Relaxed surfaces of PMg24N15 (R-3)

Miller indices refer to the conventional cell with roughly a = 14.2 Å, c = 8.7 Å. A slab's termination, or an adsorbate's site, needn't be the most stable one. Unless it was free, the lattice is the bulk crystal's, which may come from another functional.

A (40-41) slab (96 Mg, 60 N and 4 P atoms), relaxed in r2SCAN:
160
Lattice="14.1691 0 0 6.9725 12.3348 0 0 0 25.1077" pbc="T T F"
Mg 14.276 10.457 7.309
Mg 5.405 0.974 7.377
Mg 8.832 1.1 7.441
Mg 6.976 9.881 7.549
Mg 10.822 10.135 7.535
P 0.102 0.016 7.58
Mg 12.151 1.087 7.656
Mg 6.918 4.096 7.694
Mg 5.478 7.016 7.69
Mg 8.997 7.381 7.714
Mg 17.927 10.571 7.652
Mg 3.856 4.174 7.843
Mg 12.252 7.384 7.773
N 7.333 6.084 8.01
N 5.154 9.066 8.018
N 8.954 9.408 8.049
N 16.023 9.632 8.041
N 7.166 0.046 8.09
N 12.659 9.403 8.132
N 8.615 2.98 8.239
N 3.626 6.163 8.195
N 10.903 12.168 8.178
N 10.45 0.2 8.343
N 5.361 2.837 8.299
Mg 15.766 5.382 8.314
N 10.662 6.267 8.277
N 13.922 6.276 8.347
Mg 14.471 2.418 8.466
N 12.385 2.87 8.52
N 2.115 3.345 8.486
Mg 12.311 4.884 8.532
Mg 14.572 8.232 8.645
Mg 17.447 8.188 8.718
Mg 9.13 4.955 8.777
Mg 9.049 11.496 8.808
Mg 3.389 1.739 8.972
Mg 10.425 2.427 9.122
Mg 12.535 11.437 9.218
Mg 7.128 1.923 9.258
Mg 15.861 11.335 9.259
Mg 7.078 6.361 10.066
Mg 8.765 9.123 10.113
Mg 5.472 9.265 10.07
Mg 3.774 5.976 10.284
Mg 20.943 12.325 10.318
Mg 10.772 6.497 10.387
Mg 12.105 9.114 10.415
Mg 5.13 3.332 10.526
Mg 14.049 5.916 10.47
Mg 11.043 0.106 10.553
Mg 12.649 2.956 10.598
Mg 16.076 3.404 10.582
N 8.91 5.422 10.882
N 17.988 8.137 10.885
N 8.608 11.232 10.885
N 14.461 1.978 10.97
N 12.224 5.018 10.966
N 3.578 2.079 11.124
N 5.554 5.272 11.147
N 16.047 5.402 11.073
N 7.105 8.262 11.063
P 14.251 8.303 11.054
N 10.697 2.112 11.17
N 12.347 11.119 11.248
N 19.467 11.117 11.245
N 6.882 2.112 11.256
N 10.385 8.402 11.266
N 16.182 11.573 11.29
Mg 5.176 0.811 11.612
Mg 8.819 1.303 11.628
Mg 7.401 4.208 11.637
Mg 1.957 0.84 11.716
Mg 14.39 10.614 11.703
Mg 10.398 4.172 11.752
Mg 17.659 10.009 11.813
Mg 16.32 7.364 11.872
Mg 10.324 10.524 11.855
Mg 5.448 7.385 12.022
Mg 8.711 7.223 12.107
Mg 7.116 10.197 12.071
Mg 14.193 2.236 13.036
Mg 12.599 5.21 13.001
Mg 15.862 5.048 13.085
Mg 4.99 5.069 13.235
Mg 10.986 1.909 13.253
Mg 3.651 2.424 13.295
Mg 6.92 1.819 13.405
Mg 10.912 8.261 13.355
Mg 19.353 11.593 13.392
Mg 13.909 8.225 13.471
Mg 12.491 11.13 13.48
Mg 16.134 11.622 13.495
N 5.128 0.86 13.817
N 10.925 4.031 13.841
N 1.843 1.316 13.863
N 8.963 1.314 13.859
N 10.613 10.321 13.938
N 14.428 10.32 13.852
N 14.205 4.171 14.045
N 5.263 7.031 14.035
N 15.756 7.161 13.961
N 17.731 10.354 13.984
P 7.059 4.13 14.054
N 9.086 7.415 14.142
N 6.849 10.455 14.138
N 12.702 1.201 14.223
N 3.321 4.296 14.222
N 12.4 7.011 14.226
Mg 5.234 9.029 14.526
Mg 8.66 9.477 14.51
Mg 7.261 6.517 14.637
Mg 16.18 9.1 14.581
Mg 10.267 12.327 14.555
Mg 9.205 3.319 14.693
Mg 10.538 5.936 14.72
Mg 0.367 0.108 14.79
Mg 17.536 6.457 14.824
Mg 15.838 3.168 15.038
Mg 12.545 3.31 14.994
Mg 14.232 6.072 15.042
Mg 5.448 1.098 15.848
Mg 14.182 10.51 15.849
Mg 8.775 0.996 15.89
Mg 10.885 10.006 15.985
Mg 17.921 10.694 16.136
Mg 12.26 0.937 16.299
Mg 12.179 7.478 16.331
Mg 3.862 4.245 16.389
Mg 6.738 4.201 16.463
Mg 8.999 7.549 16.575
N 19.194 9.087 16.622
N 8.925 9.563 16.587
Mg 6.839 10.015 16.641
N 7.388 6.156 16.761
N 10.647 6.166 16.831
Mg 5.543 7.051 16.794
N 15.949 9.596 16.809
N 10.859 12.233 16.765
N 10.407 0.265 16.929
N 17.683 6.27 16.913
N 12.695 9.453 16.869
N 7.171 0.052 17.017
N 8.651 3.03 16.975
N 5.287 2.801 17.067
N 12.356 3.025 17.059
N 1.987 3.367 17.089
N 13.977 6.349 17.098
Mg 9.058 5.049 17.334
Mg 17.453 8.259 17.265
Mg 12.313 5.052 17.393
Mg 15.831 5.417 17.417
Mg 14.392 8.337 17.413
P 0.066 0.082 17.528
Mg 3.382 1.862 17.456
Mg 9.158 11.346 17.452
Mg 10.488 2.298 17.572
Mg 14.334 2.552 17.558
Mg 12.478 11.333 17.667
Mg 15.905 11.459 17.731
Mg 7.034 1.975 17.799

A (0001) slab (96 Mg, 60 N and 4 P atoms), relaxed in r2SCAN:
160
Lattice="14.2808 0 0 7.1404 12.3675 0 0 0 25.0416" pbc="T T F"
Mg 14.355 2.393 7.207
Mg 9.176 11.107 7.207
Mg 19.312 11.235 7.207
P 0 0 7.266
Mg 3.626 1.873 7.561
Mg 10.846 2.204 7.561
Mg 6.949 8.291 7.561
Mg 6.925 2.154 7.741
Mg 8.952 4.92 7.741
Mg 5.543 5.293 7.741
Mg 12.331 4.981 7.867
Mg 18.082 8.188 7.867
Mg 12.429 11.566 7.867
N 8.951 2.831 7.963
N 5.116 3.2 7.963
N 7.354 6.337 7.963
N 7.066 0.065 8.239
N 10.9 0.124 8.172
N 1.798 2.866 8.172
N 10.691 6.086 8.239
N 3.664 6.216 8.239
N 8.723 9.378 8.172
N 12.676 2.995 8.294
N 19.63 9.48 8.294
N 10.536 12.26 8.294
N 13.975 6.034 8.527
N 16.348 9.086 8.527
N 12.519 9.615 8.527
Mg 15.811 7.001 8.572
Mg 12.439 7.541 8.572
Mg 14.592 10.192 8.572
Mg 8.979 0.698 8.685
Mg 3.255 4.243 8.685
Mg 9.187 7.427 8.685
Mg 14.665 4.14 9.092
Mg 10.533 9.965 9.092
Mg 17.644 10.63 9.092
Mg 1.718 1.02 9.154
Mg 12.539 0.978 9.154
Mg 7.164 10.37 9.154
Mg 5.268 2.947 10.024
Mg 9.095 3.089 10.024
Mg 7.059 6.332 10.024
Mg 6.85 0.036 10.303
Mg 10.825 5.914 10.303
Mg 3.746 6.417 10.303
Mg 12.405 3.369 10.527
Mg 19.442 9.059 10.527
Mg 10.996 12.308 10.527
Mg 14.01 6.307 10.616
Mg 16.094 8.98 10.616
Mg 12.738 9.448 10.616
N 8.786 1.097 10.873
N 3.698 4.209 10.873
N 16.062 6.907 10.933
N 8.937 7.061 10.873
N 12.231 7.372 10.933
N 14.549 10.456 10.933
P 7.14 4.123 10.971
N 14.281 4.089 11.136
N 10.682 10.322 11.136
N 17.88 10.323 11.136
N 1.982 0.845 11.221
N 12.558 1.294 11.221
N 6.882 10.229 11.221
N 5.313 1.185 11.251
N 10.598 4.008 11.251
N 5.511 7.174 11.251
Mg 14.557 2.005 11.59
Mg 8.739 11.125 11.59
Mg 19.546 11.604 11.59
Mg 16.182 4.873 11.668
Mg 10.41 8.284 11.668
Mg 16.25 11.578 11.668
Mg 10.514 1.83 11.835
Mg 3.469 2.347 11.835
Mg 7.439 8.19 11.835
Mg 7.217 1.963 12.072
Mg 5.232 5.136 12.072
Mg 8.973 5.269 12.072
Mg 12.449 7.099 12.97
Mg 16.19 7.231 12.97
Mg 14.204 10.405 12.97
Mg 13.982 4.178 13.207
Mg 17.953 10.02 13.207
Mg 10.907 10.537 13.207
Mg 5.171 0.79 13.373
Mg 11.011 4.083 13.373
Mg 5.239 7.494 13.373
Mg 1.875 0.763 13.451
Mg 12.682 1.242 13.451
Mg 6.864 10.362 13.451
N 14.54 2.139 13.821
N 15.91 5.194 13.791
N 10.823 8.359 13.791
N 8.863 11.074 13.821
N 16.109 11.182 13.791
N 19.439 11.522 13.821
N 3.542 2.044 13.906
N 10.74 2.045 13.906
N 7.14 8.278 13.906
N 6.872 1.911 14.108
N 9.19 4.996 14.108
N 5.359 5.461 14.108
P 14.281 8.245 14.07
N 12.484 5.307 14.169
N 17.724 8.158 14.169
N 12.635 11.27 14.169
Mg 8.683 2.92 14.425
Mg 5.327 3.388 14.425
Mg 7.411 6.06 14.425
Mg 10.426 0.06 14.514
Mg 1.979 3.309 14.514
Mg 9.016 8.999 14.514
Mg 17.675 5.95 14.739
Mg 10.597 6.453 14.739
Mg 14.571 12.332 14.739
Mg 14.363 6.035 15.018
Mg 12.326 9.279 15.018
Mg 16.153 9.421 15.018
Mg 3.777 1.737 15.949
Mg 14.257 1.998 15.888
Mg 10.888 2.403 15.949
Mg 6.756 8.228 15.949
Mg 19.703 11.348 15.888
Mg 8.883 11.389 15.888
Mg 12.234 4.94 16.357
Mg 18.166 8.125 16.357
Mg 12.442 11.67 16.357
Mg 6.829 2.175 16.47
N 8.903 2.753 16.515
N 5.073 3.281 16.515
Mg 8.983 4.826 16.47
Mg 5.61 5.366 16.47
N 7.446 6.334 16.515
N 10.885 0.107 16.748
N 1.791 2.887 16.748
N 8.745 9.373 16.748
N 17.757 6.152 16.802
N 10.73 6.281 16.802
N 14.355 12.302 16.802
N 12.698 2.99 16.869
N 19.623 9.502 16.869
N 10.521 12.243 16.869
N 14.067 6.031 17.079
N 16.305 9.167 17.079
N 12.47 9.537 17.079
Mg 8.992 0.802 17.174
Mg 3.339 4.179 17.174
Mg 9.09 7.386 17.174
Mg 15.878 7.075 17.301
Mg 12.469 7.447 17.301
Mg 14.496 10.213 17.301
Mg 14.472 4.077 17.481
Mg 10.575 10.164 17.481
Mg 17.795 10.495 17.481
P 0 0 17.776
Mg 2.109 1.133 17.834
Mg 12.245 1.26 17.834
Mg 7.067 9.974 17.834
